Relaxed structures: amorphous SiO2/HfO2 with an oxide layer of 75% Cs and 25% La

Each slab has the added oxide between SiO2 below and HfO2 above. Learned potentials melted, quenched and relaxed it. DFT then relaxed only its middle, for up to 12 steps.

A slab (Cs6Hf24La2O102Si24), relaxed in r2SCAN:
158
Lattice="10.5 0 0 0 10.5 0 0 0 30" pbc="T T F"
O 8.869 8.301 5.087
O 10.175 5.834 5.208
O 0.759 0.532 5.344
O 6.502 7.397 5.334
O 6.655 10.052 5.337
O 0.396 3.266 5.39
O 6.299 2.237 5.473
O 8.28 4 5.488
O 0.887 8.255 5.649
Si 7.415 8.677 5.731
Si 10.03 7.358 5.775
Si 9.808 4.388 5.883
O 5.803 4.938 5.886
Si 6.811 3.659 6.08
Si 0.844 1.93 6.195
Si 6.358 0.833 6.318
Si 0.954 9.727 6.33
Si 6.037 6.415 6.529
O 2.39 1.992 6.758
O 4.859 0.7 7.034
O 2.43 9.941 6.998
O 7.738 0.859 7.217
O 4.779 7.23 7.171
O 9.678 7.114 7.338
O 10.222 1.77 7.394
O 7.6 8.695 7.374
O 10.159 9.803 7.352
Si 3.263 0.778 7.468
O 9.866 4.404 7.497
O 6.827 3.411 7.676
O 7.197 6.24 7.688
Si 9.21 0.554 7.864
Si 8.287 7.394 8.106
O 2.878 5.903 8.239
O 1.671 3.684 8.427
O 4.265 3.652 8.495
Si 3.914 7.117 8.514
Si 0.204 4.21 8.823
Si 5.761 4.15 8.883
Si 2.977 4.459 8.934
O 3.131 0.807 9.072
O 5.282 5.762 9.243
O 9.065 0.581 9.446
O 3.258 8.188 9.47
O 0.427 5.567 9.736
O 8.534 7.708 9.654
O 10.134 3.115 9.858
O 6.177 3.362 10.238
O 0.522 8.629 10.2
O 2.824 4.699 10.54
Si 2.057 8.402 10.646
Si 3.046 0.846 10.685
Si 9.543 8.216 10.885
Si 8.686 0.673 11.01
Si 1.437 5.428 11.02
O 1.791 1.83 11.1
O 7.156 1.123 11.237
O 4.478 1.389 11.216
Si 0.401 2.67 11.222
O 2.652 9.815 11.252
Si 5.921 2.229 11.452
O 1.979 6.941 11.477
O 8.912 9.636 11.5
O 9.747 1.673 11.842
O 0.768 4.167 11.938
O 9.583 7.15 12.028
Cs 6.827 5.767 12.194
O 6 2.929 12.848
Cs 0.017 5.808 14.393
Cs 8.452 8.894 14.444
O 7.693 6.157 15.389
Cs 6.928 3.329 15.49
O 0.492 8.519 15.585
Cs 3.595 0.435 16.929
Si 0.536 8.119 17.12
O 0.604 6.415 17.218
Cs 9.929 1.041 17.282
La 7.699 6.393 17.497
O 9.628 4.223 17.726
La 4 6.279 17.732
O 1.977 4.238 17.798
O 5.702 4.736 17.839
O 5.695 7.907 17.828
O 9.588 8.527 17.829
O 1.937 8.628 17.837
Si 0.544 4.979 17.976
O 7.513 2.505 19.441
O 4.025 2.485 19.453
O 0.506 2.55 19.645
O 0.492 5.114 19.626
O 3.848 7.607 19.623
O 4.045 10.133 19.582
O 7.474 10.159 19.555
O 3.906 5.018 19.705
O 7.616 5.019 19.68
O 7.618 7.66 19.654
Hf 5.785 8.778 19.736
O 0.491 10.271 19.654
Hf 5.784 3.739 19.758
O 0.509 7.733 19.843
Hf 2.329 3.579 19.935
Hf 9.194 3.62 19.954
Hf 2.203 8.869 19.971
Hf 9.284 8.855 19.969
Hf 4.08 0.999 21.103
Hf 7.452 0.996 21.089
Hf 0.507 1.065 21.175
O 5.768 2.165 21.244
Hf 7.522 6.305 21.23
O 2.326 2.114 21.345
O 9.193 2.128 21.342
Hf 0.508 6.338 21.289
Hf 3.972 6.308 21.261
O 5.739 7.404 21.277
O 5.763 4.861 21.548
O 2.27 7.421 21.538
O 9.241 7.411 21.517
O 2.209 4.835 21.613
O 9.305 4.842 21.624
O 2.257 10.129 21.605
O 5.765 10.117 21.575
O 9.243 10.128 21.605
O 0.501 0.746 23.291
O 4.004 0.741 23.29
O 7.509 0.745 23.294
O 0.504 5.997 23.303
O 4.006 5.992 23.299
O 7.512 5.994 23.299
O 0.508 3.469 23.499
O 4.004 3.465 23.488
O 7.509 3.468 23.494
O 0.508 8.716 23.491
O 4.009 8.714 23.485
O 7.513 8.717 23.488
Hf 2.257 4.583 23.786
Hf 5.757 4.582 23.78
Hf 9.258 4.586 23.787
Hf 2.259 9.831 23.77
Hf 5.76 9.832 23.774
Hf 9.26 9.836 23.777
Hf 0.506 1.994 24.881
Hf 4.005 1.994 24.876
Hf 7.507 1.996 24.881
Hf 4.01 7.248 24.88
Hf 7.511 7.248 24.881
Hf 0.509 7.25 24.886
O 2.254 0.701 25.241
O 5.756 0.701 25.247
O 9.256 0.703 25.251
O 2.258 3.142 25.313
O 5.753 3.143 25.303
O 9.256 3.145 25.313
O 2.259 5.955 25.257
O 5.762 5.952 25.251
O 9.258 5.956 25.261
O 2.262 8.397 25.304
O 5.76 8.395 25.302
O 9.26 8.399 25.308

A slab (Cs6Hf24La2O102Si24), relaxed in r2SCAN:
158
Lattice="10.5 0 0 0 10.5 0 0 0 30" pbc="T T F"
O 4.819 0.511 5.194
O 5.513 8.206 5.346
O 2.461 5.691 5.358
O 10.147 10.12 5.434
O 2.208 0.648 5.522
O 3.628 3.132 5.548
O 5.112 5.533 5.535
O 7.657 6.452 5.499
O 1.726 8.403 5.461
O 7.354 10.024 5.462
O 10.402 6.494 5.728
Si 5.764 9.775 5.789
Si 3.611 1.467 5.871
Si 6.106 6.777 5.938
Si 1.202 9.896 5.941
Si 3.704 4.766 5.96
Si 1.471 6.856 5.995
Si 8.765 9.824 6.279
Si 8.962 6.721 6.47
O 8.879 8.307 6.875
O 5.441 9.821 7.396
O 8.666 0.412 7.468
O 3.866 1.414 7.471
O 6.324 6.992 7.543
O 1.096 9.805 7.545
O 8.414 3.063 7.616
O 3.632 4.993 7.581
O 1.766 6.825 7.604
O 8.94 5.704 7.749
Si 5.03 0.634 8.288
O 6.371 1.542 8.338
Si 7.987 1.631 8.265
Si 3.048 6.274 8.426
Si 8.961 4.293 8.546
O 4.09 7.516 8.624
O 0.04 3.918 8.907
Si 5.671 7.355 8.991
Si 0.954 10.198 9.098
O 1.066 1.329 9.275
O 4.308 0.357 9.702
O 2.648 3.296 9.73
O 8.534 1.49 9.806
Si 1.055 2.903 9.779
O 7.897 4.364 9.758
O 2.398 5.89 9.84
O 10.038 9.798 9.769
O 5.858 6.04 9.873
O 6.242 8.591 9.876
O 1.974 9.183 9.89
O 5.269 3.631 10.276
Si 6.5 4.733 10.558
Si 9.124 0.255 10.71
Si 3.786 3.451 10.881
O 3.894 7.579 11.225
Si 4.175 0.48 11.315
Si 2.895 6.253 11.316
Si 2.582 8.62 11.275
O 7.978 9.845 11.333
O 0.729 3.007 11.364
Si 6.557 9.052 11.459
O 3.861 2.028 11.728
O 3.405 4.796 11.865
O 5.559 10.363 11.852
O 9.93 0.89 11.964
O 1.735 7.318 11.986
O 3.029 10.003 12.002
O 6.806 4.839 12.08
Cs 9.11 6.294 12.57
O 6.547 8.033 12.641
Si 0.207 2.177 12.679
Cs 7.054 2.203 12.719
O 9.705 3.164 13.519
O 1.139 1.613 13.871
Cs 5.246 5.484 14.318
Cs 4.624 9.006 14.741
O 4.852 2.532 15.241
O 8.238 1.629 15.341
Hf 10.155 2.427 15.443
Cs 8.445 9.116 15.645
O 8.684 6.152 15.666
O 1.298 3.453 16.108
Cs 1.105 6.672 16.146
La 2.875 1.855 16.229
Hf 6.544 2.036 16.187
O 6.901 4.125 16.295
O 0.225 0.856 16.555
O 5.813 7.189 16.608
O 5.705 0.288 16.66
Si 8.197 5.058 16.665
O 9.417 3.968 16.957
O 2.344 9.801 18.018
O 2.48 5.078 18.102
O 4.329 2.083 18.161
O 7.674 5.675 18.151
O 7.027 2.044 18.264
Hf 0.611 0.199 18.438
Hf 0.722 4.058 18.386
Hf 6.182 7.514 18.395
O 7.276 9.338 18.351
O 1.6 2.145 18.472
La 5.589 4.178 18.473
Hf 5.699 0.314 18.698
O 10.091 8.96 18.698
O 4.806 8.935 18.892
O 10.4 5.857 18.979
O 4.881 6.259 19.307
O 9.532 0.726 19.677
O 9.608 3.579 19.652
Hf 3.067 9.304 19.847
Hf 8.564 9.333 19.85
Hf 3.1 2.189 19.893
Hf 8.221 2.205 19.936
Hf 8.738 5.518 19.916
Hf 3.066 5.623 19.923
O 4.279 0.518 20.161
O 4.213 3.848 20.189
O 7.663 7.399 20.203
O 2.231 7.474 20.324
O 1.73 0.341 20.364
O 7.058 0.428 20.386
O 1.713 3.973 20.356
O 7.174 3.997 20.366
O 3.067 2.176 22.021
O 8.319 2.176 22.039
O 3.062 5.674 22.02
O 8.314 5.679 22.038
O 3.068 9.189 22.022
O 8.323 9.186 22.039
O 0.537 2.176 22.226
O 5.793 2.178 22.231
O 0.534 5.675 22.222
O 5.789 5.68 22.225
O 0.54 9.178 22.227
O 5.794 9.181 22.23
Hf 1.654 0.428 22.508
Hf 6.909 0.429 22.524
Hf 1.65 3.926 22.505
Hf 6.904 3.928 22.521
Hf 1.649 7.427 22.503
Hf 6.904 7.429 22.522
Hf 4.314 2.177 23.612
Hf 9.571 2.174 23.622
Hf 4.312 5.677 23.609
Hf 9.568 5.674 23.621
Hf 4.316 9.181 23.61
Hf 9.573 9.176 23.622
O 0.22 0.425 24.042
O 3.023 0.433 23.983
O 5.463 0.428 24.044
O 8.277 0.428 24.001
O 0.216 3.925 24.04
O 3.019 3.929 23.978
O 5.459 3.931 24.039
O 8.273 3.927 23.995
O 0.216 7.422 24.037
O 3.02 7.43 23.973
O 5.459 7.428 24.041
O 8.274 7.428 23.995

A slab (Cs6Hf24La2O102Si24), relaxed in r2SCAN:
158
Lattice="10.5 0 0 0 10.5 0 0 0 30" pbc="T T F"
O 3.666 2.724 5.236
O 3.032 5.545 5.159
O 1.016 7.548 5.194
O 10.329 9.98 5.385
O 8.821 7.913 5.461
O 4.324 0.111 5.621
O 6.169 8.656 5.584
O 1.853 0.997 5.767
O 6.963 6.157 5.824
Si 2.386 6.914 5.841
O 3.54 8.05 5.822
O 9.912 2.078 5.881
Si 3.625 4.202 5.926
Si 10.304 8.427 5.863
Si 3.38 1.358 6.088
Si 7.364 7.682 6.128
Si 0.332 0.782 6.203
Si 4.714 9.126 6.165
O 7.902 3.769 6.313
O 5.187 4.408 6.293
O 10.488 4.592 6.605
Si 9.413 3.357 6.748
Si 6.7 4.818 6.67
O 2.556 3.998 7.149
O 1.871 6.428 7.325
O 10.494 8.426 7.493
Si 1.29 4.928 7.561
O 3.558 1.579 7.695
O 7.48 7.823 7.727
O 0.295 0.471 7.806
O 4.841 9.188 7.767
O 9.469 2.91 8.309
O 6.757 5.049 8.282
Si 10.331 9.633 8.582
O 4.723 3.605 8.909
Si 4.359 2.057 9.015
O 5.552 0.925 9.112
O 0.901 4.587 9.088
O 8.804 9.503 9.148
Si 7.704 8.312 9.232
Si 5.167 9.838 9.181
Si 5.501 5.04 9.347
O 4.479 6.198 9.43
Si 10.084 3.724 9.551
O 6.39 9.035 9.845
O 0.673 9.609 9.958
O 9.078 4.838 10.084
O 3.88 9.698 10.177
O 8.042 7.169 10.34
O 3.516 1.794 10.419
O 10.46 2.656 10.667
O 6.472 5.006 10.746
Si 7.969 5.629 10.914
Cs 2.197 6.831 11
Si 3.39 0.364 11.191
O 7.871 2.044 11.582
Si 0.502 9.926 11.589
Si 9.407 2.135 11.829
O 1.972 0.123 11.856
O 10.026 0.645 12.141
O 0.143 8.648 12.403
O 4.38 0.313 12.503
O 8.424 5.528 12.49
Cs 7.446 9.669 12.517
Cs 5.804 3.209 12.919
O 9.786 3.217 13.032
Si 9.329 4.686 13.609
Si 4.21 10.402 14.071
Cs 1.81 2.503 14.349
O 0.095 5.397 14.261
O 4.756 8.875 14.436
O 2.706 10.021 14.69
O 8.228 4.346 14.792
O 4.897 1.095 14.866
O 2.609 7.221 15.05
Cs 10.144 9.653 15.081
Si 3.342 8.586 15.358
O 8.275 1.727 15.545
Si 8.424 3.26 16.022
Cs 6.05 6.355 16.028
La 1.206 5.872 16.326
La 6.328 0.985 16.619
O 2.991 3.927 16.663
O 9.879 3.571 16.769
O 6.871 9.266 16.85
O 7.069 3.531 16.926
O 3.634 8.8 16.915
O 10.346 7.656 17.212
O 2.305 6.886 18.414
O 5.158 2.341 18.46
Hf 3.445 3.634 18.476
O 1.424 4.421 18.723
O 5.071 4.884 18.66
O 8.666 10.122 18.654
O 5.068 10.218 18.695
O 8.397 2.294 18.783
Hf 10.079 3.53 18.82
O 8.529 4.861 18.773
Hf 10.117 8.637 18.832
Hf 6.785 8.998 18.753
O 1.498 9.65 18.816
Hf 3.369 8.595 18.904
Hf 6.775 3.59 18.993
O 5.313 7.616 19.081
O 8.182 7.643 19.297
O 2.997 1.913 19.689
O 0.055 1.905 19.925
Hf 1.673 5.986 20.14
Hf 8.548 0.872 20.228
Hf 4.935 1.023 20.155
O 0.013 7.181 20.192
Hf 1.539 0.581 20.259
Hf 4.883 6.075 20.288
Hf 8.728 6.064 20.316
O 6.662 2.148 20.502
O 3.335 4.691 20.611
O 3.251 7.294 20.619
O 6.862 10.06 20.642
O 10.277 4.683 20.697
O 6.787 5.072 20.667
O 3.359 10.033 20.691
O 10.228 10.008 20.757
O 1.55 0.682 22.361
O 5.057 0.684 22.356
O 8.56 0.678 22.365
O 1.546 5.93 22.361
O 5.055 5.929 22.357
O 8.552 5.929 22.361
O 1.55 3.405 22.55
O 5.058 8.659 22.541
O 5.053 3.408 22.55
O 8.551 3.401 22.55
O 1.554 8.658 22.553
O 8.56 8.654 22.552
Hf 3.301 4.526 22.843
Hf 6.804 4.526 22.844
Hf 10.3 4.524 22.843
Hf 3.307 9.777 22.839
Hf 6.811 9.777 22.839
Hf 10.307 9.777 22.85
Hf 1.552 1.941 23.942
Hf 5.054 1.942 23.939
Hf 8.553 1.94 23.946
Hf 1.551 7.191 23.942
Hf 5.054 7.194 23.934
Hf 8.553 7.189 23.943
O 3.309 0.653 24.307
O 6.805 0.653 24.309
O 10.308 0.652 24.322
O 3.302 5.905 24.307
O 6.804 5.903 24.313
O 10.301 5.9 24.313
O 3.302 3.094 24.37
O 6.802 3.095 24.374
O 10.301 3.092 24.37
O 3.308 8.344 24.364
O 6.802 8.345 24.365
O 10.304 8.342 24.378

A slab (Cs6Hf24La2O102Si24), relaxed in r2SCAN:
158
Lattice="10.5 0 0 0 10.5 0 0 0 30" pbc="T T F"
O 9.397 2.346 5.062
O 0.727 4.237 5.095
O 8.346 4.826 5.069
O 1.41 1.772 5.532
Si 9.644 3.925 5.464
O 10.32 10.194 5.553
O 3.377 3.662 5.739
O 6.551 6.678 5.675
Si 10.37 1.303 5.848
Si 1.814 3.294 5.942
O 2.364 9.515 6.057
Si 7.235 5.285 6.185
O 6.019 4.172 6.33
O 4.699 8.564 6.281
Si 0.819 9.331 6.508
O 4.219 6.012 6.6
Si 4.443 4.417 6.723
Si 5.361 7.169 6.667
O 0.429 7.787 6.836
O 9.6 4.135 7.051
Si 3.451 9.07 7.185
O 9.992 1.498 7.429
O 1.483 3.366 7.54
O 7.773 5.666 7.695
O 2.749 7.837 8.023
O 0.869 9.965 8.008
O 4.112 3.984 8.248
Si 0.24 4.218 8.169
Si 1.226 7.245 8.184
O 5.928 7.349 8.195
O 4.053 10.207 8.188
O 0.948 5.666 8.281
Si 10.428 0.563 8.683
Si 7.139 6.546 8.904
O 8.993 10.469 9.19
O 3.936 1.928 9.43
Si 4.617 0.514 9.475
O 9.922 3.73 9.501
O 6.289 0.477 9.59
O 8.209 7.571 9.632
O 0.804 7.849 9.639
Si 3.757 3.64 9.794
O 0.703 1.216 9.881
O 6.689 5.559 10.126
Si 7.784 0.376 10.185
O 3.569 5.336 10.196
O 2.161 3.404 10.327
O 8.251 1.869 10.789
O 4.102 10.218 10.811
Si 9.246 3.189 10.867
Si 1.345 2.214 10.957
O 4.912 3.404 11.005
Si 1.018 7.914 11.228
Si 8.432 8.09 11.164
O 7.855 9.638 11.315
Si 7.214 5.442 11.65
Si 3.371 6.117 11.574
O 8.487 4.388 11.65
O 9.963 8.098 11.749
O 0.029 2.767 11.813
O 1.73 6.574 11.809
O 1.83 9.211 11.848
Si 2.992 10.365 11.936
O 2.189 1.29 11.951
O 4.287 7.316 11.959
O 7.707 6.944 12.122
Si 4.834 3.894 12.512
O 6.224 4.78 12.77
O 3.562 4.875 12.79
O 3.669 0.032 13.416
O 4.893 2.587 13.501
Cs 7.625 1.813 13.936
Si 3.975 1.42 14.321
Cs 1.071 4.467 14.348
Cs 0.633 0.439 14.571
Cs 3.447 7.679 14.565
O 2.727 2.174 14.903
O 5.028 0.829 15.42
Cs 8.122 7.88 15.603
O 8.913 2.68 16.524
Cs 5.127 3.7 16.628
O 2.704 9.982 16.671
O 5.303 8.328 16.828
O 1.582 7.281 17.005
Hf 4.673 10.129 17.059
O 10.169 9.797 17.166
O 0.729 4.774 17.505
O 8.377 5.796 17.598
O 6.301 0.672 17.828
Hf 9.457 4.04 17.796
Hf 1.399 9.085 17.799
La 8.746 0.834 18.18
Hf 1.733 6.085 18.657
La 5.217 7.021 18.82
O 10.182 2.523 18.994
O 3.614 5.228 19.003
O 3.742 2.499 19.104
O 7.038 2.851 19.089
O 2.993 7.845 19.11
O 7.306 8.237 19.055
O 4.222 10.242 19.117
O 0.043 7.452 19.29
Hf 8.56 6.649 19.397
Hf 5.45 1.515 19.481
O 1.426 9.928 19.749
O 9.184 4.771 19.948
O 6.796 5.737 20.1
O 1.458 4.856 20.327
O 8.95 10.163 20.327
Hf 3.312 3.758 20.506
Hf 3.319 9.124 20.619
Hf 0.082 3.392 20.746
Hf 7.226 3.9 20.749
Hf 0.023 8.91 20.789
Hf 7.163 9.241 20.828
O 6.138 0.379 20.888
O 5.184 8.176 21.029
O 5.298 3.058 21.133
O 1.848 2.509 21.267
O 8.757 7.75 21.289
O 8.755 2.668 21.358
O 1.787 7.995 21.39
O 0.035 3.876 22.909
O 3.541 3.872 22.907
O 7.041 3.874 22.908
O 0.033 9.127 22.922
O 3.54 9.124 22.919
O 7.042 9.126 22.921
O 0.042 1.348 23.108
O 3.542 1.345 23.105
O 7.043 1.346 23.108
O 0.043 6.601 23.115
O 3.543 6.599 23.111
O 7.045 6.599 23.113
Hf 1.792 2.461 23.39
Hf 5.294 2.46 23.39
Hf 8.792 2.464 23.393
Hf 1.793 7.713 23.404
Hf 5.295 7.712 23.404
Hf 8.792 7.717 23.408
Hf 0.043 5.125 24.496
Hf 3.543 5.123 24.493
Hf 7.044 5.123 24.496
Hf 0.041 10.38 24.503
Hf 3.543 10.379 24.5
Hf 7.043 10.378 24.502
O 1.794 1.026 24.921
O 5.291 1.026 24.922
O 8.793 1.028 24.924
O 1.792 3.831 24.861
O 5.293 3.83 24.862
O 8.791 3.831 24.868
O 1.796 6.271 24.927
O 5.293 6.27 24.926
O 8.794 6.272 24.928
O 1.79 9.084 24.875
O 5.292 9.083 24.876
O 8.79 9.085 24.883

A slab (Cs6Hf24La2O102Si24), relaxed in r2SCAN:
158
Lattice="10.5 0 0 0 10.5 0 0 0 30" pbc="T T F"
O 3.067 4.83 5.109
O 5.625 4.54 5.229
O 4.667 7.1 5.177
O 2.52 8.545 5.304
O 5.421 1.825 5.49
O 1.335 2.779 5.519
Si 4.436 5.567 5.623
O 0.04 7.7 5.639
O 4.965 9.688 5.622
O 0.708 10.421 5.561
O 9.241 5.176 5.75
Si 4.02 8.399 5.913
O 3.071 0.876 6.01
O 7.597 3.036 5.988
Si 1.106 8.886 6.022
Si 1.522 1.25 6.124
Si 5.995 3.208 6.094
Si 2.011 4.146 6.151
Si 4.64 0.647 6.255
Si 10.241 6.297 6.417
O 1.077 5.396 6.605
Si 8.636 4.002 6.719
O 4.352 5.691 7.244
O 9.753 3.099 7.46
O 2.792 3.655 7.504
O 3.855 8.33 7.543
O 5.402 3.393 7.618
O 1.316 8.785 7.648
O 1.115 1.322 7.669
O 5.012 0.699 7.84
O 9.558 6.74 7.836
O 7.817 4.798 7.875
Si 4.153 4.334 8.103
Si 10.461 2.067 8.478
Si 2.661 8.774 8.566
Si 8.626 5.834 8.805
O 9.21 1.19 9.12
O 7.536 7.156 9.127
Si 4.777 0.069 9.309
O 3.189 10.143 9.289
O 3.771 4.605 9.602
O 5.653 9.188 9.567
O 2.459 7.687 9.762
O 0.743 2.521 9.858
Cs 9.985 8.653 10.042
O 9.288 5.266 10.078
Si 6.383 7.777 10.052
O 5.087 1.346 10.306
O 5.418 6.503 10.306
O 7.335 2.64 10.431
Si 8.446 1.456 10.538
Si 4.461 5.35 10.839
O 7.695 0.104 11.008
Si 5.884 2.491 11.149
Si 0.702 1.921 11.383
Si 2.384 7.43 11.425
O 1.183 0.342 11.526
O 5.162 3.977 11.492
O 6.954 8.154 11.539
O 9.554 1.794 11.696
O 3.381 6.091 11.78
O 0.95 7.171 11.961
O 3.015 8.821 12.054
Si 7.505 9.506 12.222
O 3.562 0.888 12.485
Si 2.433 10.276 12.524
O 1.329 2.8 12.555
O 6.185 2.129 12.7
Cs 9.792 5.151 12.656
O 8.909 9.226 12.916
O 6.463 10.097 13.322
La 3.471 2.794 13.624
Si 6.25 1.081 13.951
O 1.748 10.211 14.007
La 10.037 0.115 14.187
O 4.959 1.318 14.825
O 7.61 1.501 14.862
O 3.157 3.538 15.762
Cs 7.458 5.432 16.011
Cs 3.988 9.361 16.062
O 9.648 9.655 16.152
Si 7.096 1.47 16.494
O 6.688 10.379 16.607
O 6.276 2.845 16.711
Hf 4.394 3.517 17.239
O 4.91 5.552 17.394
Hf 8.322 9.491 17.535
O 8.306 1.438 17.634
Cs 1.212 1.271 17.841
Cs 1.43 6.492 17.813
O 4.127 1.669 17.95
O 8.235 7.55 17.914
O 3.489 4.227 19.045
O 9.489 10.118 19.131
O 9.778 5.246 19.246
O 3.189 9.916 19.21
O 6.783 4.872 19.282
O 6.671 10.1 19.294
Hf 4.827 5.878 19.377
Hf 4.659 0.757 19.612
Hf 8.171 6.388 19.6
Hf 8.096 1.141 19.721
O 6.32 2.087 19.944
O 3.507 7.183 19.942
O 6.224 7.28 20.008
O 1.09 2.866 20.183
O 0.983 8.028 20.206
O 8.655 2.728 20.725
Hf 10.213 4.119 20.835
Hf 2.786 8.845 20.784
O 3.797 1.932 20.866
Hf 2.839 3.619 20.864
O 8.549 7.893 20.889
Hf 10.148 9.215 20.898
Hf 6.744 3.776 20.95
Hf 6.683 8.937 20.962
O 4.884 4.776 21.259
O 4.844 9.848 21.322
O 8.262 5.151 21.432
O 8.242 10.426 21.41
O 1.383 5.068 21.476
O 1.292 10.259 21.453
O 3.064 3.813 23.058
O 6.564 3.814 23.056
O 10.067 3.815 23.056
O 3.064 9.064 23.056
O 6.566 9.065 23.053
O 10.066 9.065 23.055
O 3.066 1.091 23.25
O 6.565 1.091 23.249
O 10.067 1.092 23.249
O 6.567 6.341 23.249
O 10.066 6.342 23.25
O 3.066 6.34 23.253
Hf 1.315 5.228 23.541
Hf 4.816 5.227 23.541
Hf 8.316 5.228 23.54
Hf 1.315 10.479 23.54
Hf 4.815 10.478 23.538
Hf 8.316 10.479 23.538
Hf 3.066 2.563 24.64
Hf 6.566 2.563 24.639
Hf 10.067 2.563 24.639
Hf 3.067 7.814 24.64
Hf 6.567 7.814 24.637
Hf 10.066 7.815 24.639
O 1.313 3.858 25.016
O 4.815 3.859 25.015
O 8.316 3.857 25.012
O 1.314 9.109 25.013
O 4.817 9.109 25.012
O 8.314 9.108 25.01
O 1.317 1.416 25.064
O 4.816 1.418 25.064
O 8.315 1.416 25.063
O 1.316 6.667 25.065
O 4.817 6.669 25.063
O 8.316 6.667 25.064

A slab (Cs6Hf24La2O102Si24), relaxed in r2SCAN:
158
Lattice="10.5 0 0 0 10.5 0 0 0 30" pbc="T T F"
O 4.816 9.271 5.11
O 5.303 1.534 5.236
O 2.946 6.941 5.333
O 7.318 10.379 5.321
O 1.127 8.597 5.424
O 5.71 4.229 5.537
Si 5.718 0.02 5.684
O 1.994 0.681 5.753
O 5.503 6.865 5.818
Si 4.252 7.87 5.826
O 0.053 6.23 5.9
O 7.854 5.862 6.036
Si 1.434 7.113 6.019
O 9.991 10.393 6.027
Si 5.011 2.874 6.118
O 3.381 3.003 6.084
O 0.699 2.908 6.193
Si 8.499 0.38 6.333
O 8.59 2.023 6.311
Si 6.28 5.552 6.324
Si 1.025 9.971 6.252
Si 2.096 2.129 6.509
Si 9.253 5.872 6.868
Si 9.8 2.844 7.04
O 5.594 0.103 7.307
O 3.852 8.416 7.293
O 9.397 4.352 7.407
O 1.685 7.072 7.638
O 5.571 2.79 7.663
O 1.512 9.627 7.782
O 8.112 10.235 7.776
O 6.005 5.307 7.925
O 2.183 1.842 8.114
O 9.069 6.907 8.132
Si 2.499 8.381 8.174
O 10.091 1.973 8.377
Si 6.66 10.375 8.488
Si 5.738 3.947 8.801
O 6.196 8.816 8.869
Si 1.021 1.938 9.242
O 4.139 3.914 9.4
Si 8.858 7.426 9.66
O 2.818 8.37 9.748
O 6.885 0.54 9.937
O 2.445 5.818 9.927
O 1.52 3.308 10.043
O 6.698 3.664 9.993
O 7.419 6.809 10.092
Si 6.154 7.826 10.133
O 8.733 9.041 10.052
O 0.862 0.754 10.327
Si 2.841 4.277 10.251
O 4.868 6.91 10.277
Si 3.277 7.049 10.571
O 9.955 6.92 10.757
Si 7.617 9.911 10.903
O 6.46 8.853 11.397
O 1.054 8.848 11.612
Si 1.323 10.48 11.723
Cs 5.14 1.942 11.944
O 3.162 4.291 11.872
O 8.16 0.271 12.14
Si 10.482 7.743 12.079
O 2.719 0.451 12.23
O 3.152 6.936 12.174
Cs 7.54 4.895 12.29
O 0.156 0.356 12.868
O 9.284 8.549 12.862
Cs 0.544 3.257 13.006
Si 3.585 5.516 12.959
O 0.415 6.595 13.134
Si 9.231 10.161 13.231
O 5.056 5.446 13.459
O 2.458 5.386 14.161
Si 1.233 6.394 14.566
O 8.771 10.398 14.714
Cs 2.993 10.48 15.052
O 1.701 7.748 15.251
O 0.224 5.622 15.609
Cs 7.97 7.473 15.593
O 0.623 2.395 15.857
La 9.663 0.804 16.689
Cs 4.543 6.622 16.662
Hf 0.228 3.953 16.886
O 8.727 3.426 16.961
O 5.519 3.873 16.967
O 1.337 10.035 17.335
O 2.282 4.269 17.47
La 0.769 7.806 17.503
O 9.144 9.17 17.565
Hf 3.97 3.23 18.043
Hf 7.186 3.866 18.238
O 7.013 5.718 18.744
O 3.02 1.553 18.823
O 0.202 3.5 18.849
O 10.46 6.125 18.911
O 2.689 6.644 18.856
O 7.173 0.392 18.963
O 10.198 0.906 19.087
O 5.716 2.793 19.203
Hf 1.665 10.429 19.282
Hf 1.613 4.909 19.538
Hf 8.772 9.838 19.466
O 5.323 7.936 19.632
O 3.527 4.029 19.79
O 0.233 8.852 19.787
O 8.197 3.044 19.954
O 2.932 9.228 20.06
O 8.221 8.214 20.408
Hf 6.721 1.597 20.488
Hf 10.099 2.361 20.534
Hf 6.689 6.764 20.468
Hf 3.579 7.427 20.463
Hf 10.038 7.096 20.68
Hf 3.099 2.287 20.812
O 1.348 3.477 21.014
O 8.592 0.743 21.141
O 1.478 0.975 21.061
O 4.847 1.128 21.145
O 1.438 6.243 21.127
O 8.53 5.865 21.179
O 4.973 5.988 21.205
O 3.214 2.036 22.777
O 6.709 2.033 22.779
O 10.214 2.032 22.783
O 3.216 7.286 22.785
O 6.711 7.282 22.788
O 10.211 7.282 22.788
O 3.208 4.759 22.98
O 6.71 4.758 22.979
O 10.214 4.755 22.979
O 3.21 10.01 22.983
O 6.712 10.005 22.978
O 10.211 10.006 22.974
Hf 1.46 0.622 23.264
Hf 4.962 0.62 23.265
Hf 8.461 0.621 23.265
Hf 1.461 5.871 23.272
Hf 4.96 5.872 23.273
Hf 8.463 5.872 23.27
Hf 3.21 3.283 24.365
Hf 6.709 3.285 24.363
Hf 10.211 3.286 24.366
Hf 3.211 8.536 24.369
Hf 6.712 8.534 24.37
Hf 10.211 8.538 24.367
O 1.469 1.99 24.738
O 4.963 1.99 24.737
O 8.454 1.993 24.735
O 1.467 7.243 24.741
O 4.961 7.239 24.747
O 8.463 7.242 24.743
O 1.459 4.43 24.798
O 4.957 4.43 24.793
O 8.463 4.432 24.79
O 1.457 9.683 24.792
O 4.962 9.68 24.791
O 8.462 9.683 24.791
